Relaxed structures from a DFT study of an O vacancy near the interface of amorphous HfO2 on amorphous InGaZn4O7

They can include metastable forms and reference structures, such as a clean host or a free molecule. Learned potentials proposed many of the starting structures, and made any amorphous part.

A periodic cell (Ga22Hf80In22O313Zn88), relaxed in HSE06:
525
Lattice="11 11 0 -11 11 0 0 0 26.5684" pbc="T T T"
O -6.614 8.61 0.096
O 4.386 8.637 0.096
O 2.942 6.49 0.629
O -0.048 7.113 0.557
O 2.946 17.472 0.624
O -0.06 18.147 0.557
In 1.487 2.525 0.835
In 1.337 13.619 0.813
O -4.253 8.951 0.922
O 6.777 8.967 0.887
O -1.333 9.483 0.916
O -1.307 20.511 0.9
Zn 0.03 10.846 0.98
Zn 0.134 21.806 1.048
Zn -3.663 7.096 1.117
O 1.801 9.968 1.058
Zn -3.649 18.088 1.105
O -4.845 5.544 1.322
O -4.854 16.559 1.316
O 1.295 4.484 1.443
Zn -8.146 8.372 1.402
Zn 2.832 8.392 1.396
O -9.133 9.982 1.398
Zn 3.253 11.233 1.414
Zn -5.11 12.79 1.422
O -5.835 10.97 1.508
Zn 5.943 12.779 1.459
O 1.252 15.55 1.453
In -3.06 10.493 1.604
In 7.962 10.496 1.613
O 5.144 10.963 1.59
O -0.122 1.598 2.015
Zn 4.402 6.059 1.963
O -0.183 12.595 2.008
Zn 4.403 17.027 1.965
Zn -7.684 11.068 2.135
Zn -0.834 7.913 2.2
Zn -0.855 18.931 2.196
O -3.215 12.421 2.313
O 7.845 12.428 2.275
O 2.6 12.83 2.333
Zn 5.523 9.107 2.436
Zn -5.489 9.137 2.512
O -8.366 12.873 2.457
O -5.602 14.232 2.582
O 5.411 14.225 2.602
O -2.098 4.129 2.681
Zn -4.083 4.383 2.71
O -2.125 15.12 2.691
Zn -4.102 15.385 2.706
Ga -1.685 2.37 2.76
O -2.573 7.233 2.79
O 4.158 7.858 2.845
Ga -1.737 13.357 2.796
O -2.593 18.246 2.788
O -6.809 7.808 2.86
Zn 1.475 5.195 3.184
Zn 1.462 16.198 3.207
O 3.459 5.436 3.589
O -3.978 9.935 3.586
O 6.93 9.926 3.605
O 3.442 16.411 3.599
Zn 0.994 1.851 3.709
O 0.141 6.539 3.671
Zn 1.002 12.787 3.67
In -7.264 14.228 3.721
In 3.703 14.171 3.664
O 0.094 17.515 3.666
O -0.726 9.183 3.919
O -0.761 20.178 3.923
O -7.032 10.577 3.995
In -1.952 5.707 4.127
In -1.968 16.704 4.129
O 1.728 3.543 4.407
Zn -5.237 11.235 4.385
O 1.71 14.504 4.356
O -1.037 1.883 4.497
Zn -2.771 8.69 4.453
Zn 8.155 8.691 4.461
Zn 5.4 10.946 4.476
O -1.058 12.872 4.506
O -3.896 4.833 4.639
Ga 3.579 7.043 4.628
O 2.236 8.433 4.575
O -3.918 15.881 4.627
Ga 3.599 18.035 4.599
O 2.171 19.35 4.594
Zn -0.82 10.946 4.744
Zn 10.125 10.95 4.727
Ga 0.458 8.003 4.774
Ga 0.38 18.959 4.78
O 1.323 11.325 5.048
O 4.921 13.014 5.005
O -5.992 13.085 5.032
Ga 3.012 10.103 5.083
O -9.728 11.309 5.087
Ga -8.271 10.03 5.166
Zn 6.299 14.305 5.434
Zn -4.633 14.366 5.502
O -2.728 7.182 5.665
O -5.953 7.377 5.68
O 5.045 7.388 5.685
O -2.722 18.188 5.674
Zn 1.046 4.695 5.882
O -0.953 4.958 5.852
Zn 1.057 15.652 5.878
O -0.951 15.95 5.855
Zn -1.456 3.063 6.086
Zn -4.486 6.115 6.068
O -2.112 10.404 6.095
O 8.874 10.403 6.098
Zn -1.419 14.05 6.099
Zn -4.486 17.151 6.08
O 2.393 6.105 6.193
O 2.377 17.072 6.249
O 5.97 10.812 6.439
O -5 10.859 6.375
Ga 1.181 1.35 6.641
O 0.098 7.939 6.571
Ga 1.216 12.319 6.619
O 0.075 18.933 6.583
Zn -5.644 8.978 6.731
O -3.229 13.42 6.736
O 7.743 13.406 6.715
Zn -6.331 12.325 6.769
Zn 4.658 12.303 6.779
O 0.465 2.998 6.906
Zn 5.271 8.929 6.869
O 3.255 9.445 6.942
O -7.703 9.506 6.877
Ga -3.318 11.508 6.927
Ga 7.647 11.491 6.926
O 0.5 13.978 6.901
O -5.645 15.513 6.895
O 5.346 15.486 6.867
In -1.535 6.572 7.306
Zn -0.807 9.566 7.344
In -1.539 17.555 7.322
O -8.152 12.13 7.395
O 2.854 12.111 7.435
Zn -0.841 20.569 7.361
Zn 3.71 5.344 7.459
Zn 2.042 7.741 7.512
Zn 3.701 16.287 7.479
Zn 1.978 18.654 7.548
O 0.108 0.295 7.703
O 0.103 11.301 7.686
O -3.373 5.522 7.974
O -3.369 16.533 7.996
O -4.672 8.343 8.343
O 6.28 8.319 8.438
In 6.588 14.65 8.389
In -4.425 14.684 8.434
Ga 2.673 10.445 8.503
Ga -8.332 10.464 8.466
O -5.772 13.047 8.507
O 5.245 13.022 8.508
Zn 0.635 3.896 8.7
O -0.338 5.575 8.726
O -1.641 8.396 8.72
O -3.322 11.263 8.737
O 7.702 11.253 8.742
Zn 0.647 14.882 8.697
O -0.313 16.572 8.726
O -1.622 19.393 8.746
O 3.491 6.889 8.774
O 3.483 17.897 8.838
O 1.466 20.096 8.841
O 2.595 4.163 8.909
O 1.439 9.104 8.886
O 2.612 15.154 8.896
Zn -7.687 13.373 9.21
Zn 3.318 13.355 9.209
Ga 0.258 0.926 9.434
Zn -6.374 8.356 9.449
Ga 0.253 11.92 9.424
In -4.255 6.454 9.595
O -6.803 10.258 9.595
Zn -5.255 11.547 9.592
Zn 5.751 11.515 9.6
In -4.253 17.496 9.616
Zn 4.566 8.308 9.689
O 4.192 10.244 9.655
O -0.304 2.595 9.804
In -3.327 9.352 9.788
In 7.702 9.35 9.827
O -8.942 11.785 9.824
O 2.044 11.789 9.839
O -0.306 13.592 9.799
O 5.349 15.912 10.019
O -5.641 15.94 10.059
In -0.134 8.94 10.247
In -0.075 19.94 10.273
In 3.303 5.556 10.419
O -0.905 10.893 10.361
O 10.135 10.888 10.386
Zn -2.742 12.357 10.426
Zn 8.268 12.367 10.414
O -3.643 14.129 10.406
O 7.378 14.139 10.385
In 3.304 16.52 10.442
Ga -0.728 5.927 10.456
Ga -0.708 16.926 10.458
O -4.933 7.989 10.836
O -2.571 6.118 10.877
O 6.228 8.045 10.944
O -2.553 17.119 10.868
O 4.068 13.122 11.045
O 0.54 18.134 11.05
O 0.466 7.161 11.085
O -4.107 10.998 11.082
O 6.931 11.014 11.095
O -6.946 13.128 11.054
Zn 5.572 14.369 11.342
Zn -5.441 14.379 11.369
O -2.088 8.886 11.471
In -7.653 11.001 11.533
In 3.333 11.028 11.549
O -2.012 19.878 11.492
Zn -2.56 4.267 11.625
O 3.733 7.325 11.592
Zn -2.566 15.275 11.624
O -0.54 4.568 11.706
O -0.565 15.564 11.71
Zn -0.234 2.63 11.761
Zn -0.227 13.633 11.754
O -9.382 9.836 11.947
O 1.583 9.917 11.984
O 2.418 4.725 12.147
Zn 2.018 8.053 12.1
O 2.311 15.632 12.081
O 3.713 17.933 12.051
Zn -1.553 10.63 12.23
Zn 9.447 10.636 12.24
Zn 2.055 18.977 12.158
O -1.914 12.607 12.286
O 9.089 12.618 12.294
Zn -8.255 13.716 12.398
Zn 2.748 13.704 12.411
Zn -2.685 7.394 12.536
Ga -5.821 7.955 12.544
Zn -2.727 18.402 12.514
Ga 5.17 8.025 12.589
O -6.275 9.738 12.575
O 4.745 9.828 12.633
Zn -4.62 10.79 12.937
Zn 6.417 10.826 12.947
O 1.035 1.868 12.967
O 1.016 12.891 12.993
Zn 0.578 5.495 13.063
Zn 0.574 16.455 13.065
O -5.846 15.004 13.203
O 5.157 15.031 13.161
O -4.449 7.048 13.41
O 6.517 7.023 13.42
O -7.242 11.933 13.46
O 3.701 12.006 13.468
O -2.801 4.122 13.553
O -2.808 15.105 13.553
Zn 3.495 16.134 13.626
O 1.458 7.165 13.722
Zn -9.936 10.868 13.692
Zn 1.05 10.906 13.712
Zn 3.492 4.984 13.801
O -4.444 12.613 13.804
O 6.558 12.643 13.799
O 1.389 18.137 13.768
O -1.422 6.68 13.868
O -0.798 9.987 13.876
Ga -2.72 13.277 13.855
Ga 8.286 13.294 13.866
O -1.478 17.68 13.882
O -0.789 20.992 13.89
Zn -4.497 5.105 13.964
Zn -4.491 16.093 13.967
Zn -0.227 8.143 14.306
O -3.832 9.605 14.296
O 7.184 9.591 14.279
Zn -0.266 19.126 14.32
O 2.942 3.151 14.42
O 2.961 14.251 14.423
O -0.056 4.297 14.629
O 4.503 8.16 14.639
Zn -6.912 10.255 14.602
Zn 4.073 10.308 14.594
O -0.06 15.298 14.647
O -6.48 8.214 14.735
Hf -6.18 13.211 14.7
Hf 4.814 13.269 14.675
O -8.804 9.738 14.903
O 2.205 9.758 14.921
Hf 1.104 2.687 14.996
Hf 1.146 13.723 14.995
O -1.699 12.534 15.186
O 9.323 12.556 15.19
Hf -1.713 5.28 15.34
Hf -1.72 16.275 15.342
Hf 2.581 7.729 15.401
Hf -2.25 10.333 15.382
Hf 8.748 10.332 15.382
O 3.11 16.779 15.449
Hf 2.574 18.729 15.416
O 3.058 5.756 15.513
Hf 6.517 7.847 15.509
Hf -4.488 7.862 15.523
O -3.726 5.913 15.602
O -10.034 11.85 15.593
O 0.979 11.886 15.611
O -3.734 16.898 15.613
O -6.217 11.681 16.036
O 4.778 11.713 16.01
O 5.112 14.792 16.041
O 0.644 7.931 16.121
O -2.522 8.357 16.116
O -5.932 14.77 16.059
O -2.533 19.354 16.118
O -2.796 3.783 16.236
O -2.805 14.774 16.235
O 0.638 18.961 16.151
O 7.544 11.475 16.548
O -0.729 9.998 16.614
O -3.444 11.456 16.578
O -0.759 21.003 16.64
O 1.81 3.303 16.813
O 1.836 14.326 16.828
Hf -9.695 10.269 16.866
Hf 1.321 10.288 16.866
O -5.608 6.565 17.021
O 5.391 6.577 17.006
O -5.118 9.098 17.022
O 5.847 9.117 16.965
O -1.177 6.032 17.126
Hf 3.393 15.641 17.122
O -1.181 17.032 17.131
Hf 3.363 4.619 17.191
O 2.906 8.747 17.183
O -8.101 8.755 17.196
Hf -2.256 13.08 17.218
Hf 8.734 13.087 17.226
Hf -4.399 4.726 17.373
Hf -4.408 15.709 17.369
Hf -0.89 8.039 17.454
Hf -0.903 19.037 17.468
Hf -5.144 11.062 17.684
Hf 5.847 11.079 17.658
O -0.753 3.511 18.064
O -9.068 11.691 18.079
O 1.949 11.698 18.093
O -0.748 14.507 18.06
Hf -6.519 7.924 18.186
Hf 4.486 7.927 18.173
O -0.858 1.036 18.305
O -0.855 12.026 18.305
O -3.759 13.841 18.321
O 7.242 13.859 18.328
O 2.986 17.219 18.339
O 3 6.23 18.381
Hf 0.898 2.292 18.52
Hf 0.907 13.298 18.528
O -6.107 15.256 18.521
O 4.886 15.257 18.499
O 0.363 9.368 18.627
O 0.334 20.38 18.647
O -3.311 5.813 18.746
O -3.323 16.799 18.742
O -2.223 8.653 18.928
O -2.249 19.656 18.926
O -6.28 9.875 18.972
O 4.732 9.878 18.957
O -3.525 11.256 19.041
O 7.485 11.276 19.013
O 2.327 3.796 19.199
Hf -1.439 5.101 19.189
O -5.911 12.478 19.224
O 5.088 12.479 19.209
O 2.315 14.787 19.231
Hf -1.448 16.091 19.188
O 0.295 6.827 19.333
O 0.301 17.843 19.341
Hf -1.652 10.601 19.584
Hf 9.35 10.601 19.572
O -5.363 7.424 19.838
O 5.629 7.423 19.834
Hf 1.837 5.663 20.111
Hf -6.814 14.21 20.104
Hf 4.183 14.214 20.084
Hf 1.847 16.665 20.088
Hf -3.331 7.675 20.294
Hf 7.659 7.673 20.294
Hf -3.8 12.972 20.314
Hf 7.199 12.977 20.315
O -2.353 3.619 20.381
Hf 1.053 8.76 20.375
O -2.354 14.619 20.372
Hf 1.062 19.755 20.379
O 0.628 1.979 20.52
O 0.624 12.976 20.529
O -8.605 10.291 20.601
O 2.395 10.284 20.631
Hf -6.644 10.954 20.572
Hf 4.352 10.954 20.559
O -0.06 4.653 20.734
O 2.712 7.549 20.703
O -0.066 15.66 20.733
O 2.741 18.55 20.655
O -2.022 6.38 20.935
O -2.026 12.116 20.851
O 8.973 12.111 20.85
O -2.023 17.386 20.931
O -0.136 10.323 21.05
O -5.105 14.395 21.114
O 5.89 14.4 21.111
O -0.134 21.319 21.056
O 3.555 4.955 21.217
O -7.671 12.649 21.19
O 3.335 12.647 21.183
O 3.56 15.963 21.206
O -2.646 9.504 21.298
O 8.34 9.505 21.292
O -4.842 11.51 21.443
O 6.15 11.505 21.433
Hf -0.99 2.723 21.566
Hf -0.996 13.726 21.57
Hf -6.302 7.374 21.677
Hf 4.695 7.357 21.674
O -6.263 9.428 21.894
O 4.722 9.42 21.885
Hf -9.424 11.705 21.858
Hf 1.587 11.715 21.877
O -0.048 7.945 22.05
O -0.044 18.959 22.07
O -4.274 7.961 22.161
O 6.713 7.963 22.16
O 1.39 5.889 22.332
O 1.397 16.904 22.324
Hf -0.79 5.878 22.469
Hf -0.78 16.883 22.459
O -5.26 5.876 22.649
O 5.761 5.867 22.642
Hf -4.366 10.018 22.699
Hf 6.606 10.015 22.696
O -3.139 13.532 22.674
O 7.832 13.515 22.679
O -0.175 1.129 22.949
O 1.702 3.192 22.938
Hf -1.063 9.845 22.882
O 1.747 14.167 22.937
Hf -1.106 20.859 22.864
O -9.416 9.71 23.036
O -0.161 12.146 22.958
Hf -4.469 15.046 22.976
Hf 6.534 15.06 22.971
O 1.464 9.725 23.061
Hf 2.928 15.63 23.134
O -0.716 3.923 23.195
Hf 2.918 4.617 23.151
O -0.681 14.932 23.201
O -2.725 5.479 23.442
O 3.584 7.282 23.364
Hf 1.554 7.683 23.431
O -2.71 16.474 23.446
O 3.577 18.311 23.367
Hf 1.545 18.689 23.458
O -2.692 10.874 23.56
O 8.274 10.871 23.566
O -6.392 14.46 23.621
O 4.619 14.479 23.64
O -2.135 8.254 23.793
O 2.406 11.901 23.826
O -8.64 11.959 23.798
O -2.159 19.26 23.787
Hf -3.883 7.071 24.103
Hf -3.882 18.06 24.093
O -5.261 11.599 24.243
O 5.699 11.567 24.259
Hf 0.518 2.446 24.495
O -0.021 6.733 24.482
O -4.907 8.894 24.493
O 6.076 8.888 24.494
Hf 0.519 13.471 24.484
O -0.038 17.72 24.495
Hf -3.247 12.486 24.65
Hf 7.742 12.497 24.649
O 2.465 5.667 24.844
O -0.269 9.723 24.849
O 2.453 16.678 24.824
O -0.246 20.694 24.774
Zn -1.873 4.126 24.892
Hf -6.939 12.861 24.853
Hf 4.045 12.9 24.869
Zn -1.874 15.134 24.888
Hf -9.168 10.414 25.034
O -3.841 14.561 24.966
O 7.168 14.566 24.966
O -1.477 2.088 25.112
Hf 1.782 10.405 25.095
O -1.473 13.121 25.11
O 2.156 8.392 25.239
O -5.395 6.111 25.254
O 5.602 6.117 25.25
O 2.121 19.384 25.286
Hf -7.087 7.147 25.454
Hf 3.909 7.154 25.458
O 2.389 2.91 25.561
O 2.387 13.923 25.572
O -0.02 4.106 25.72
Hf -1.155 8.09 25.667
Hf -1.16 19.11 25.653
O -7.329 11.013 25.756
O -0.006 15.107 25.753
O -2.813 6.993 25.918
O 3.655 11.095 25.895
O -2.811 17.994 25.909
O 0.814 0.896 26.049
Hf 5.592 10.177 26.032
O 0.775 11.954 26.037
Hf -5.432 10.172 26.057
O -3.705 11.37 26.318
O 7.273 11.381 26.33
Zn -5.109 15.396 26.265
Zn 5.903 15.388 26.272
Hf 1.084 5.647 26.377
O -5.915 13.602 26.379
O 5.112 13.583 26.4
Hf 1.08 16.696 26.367
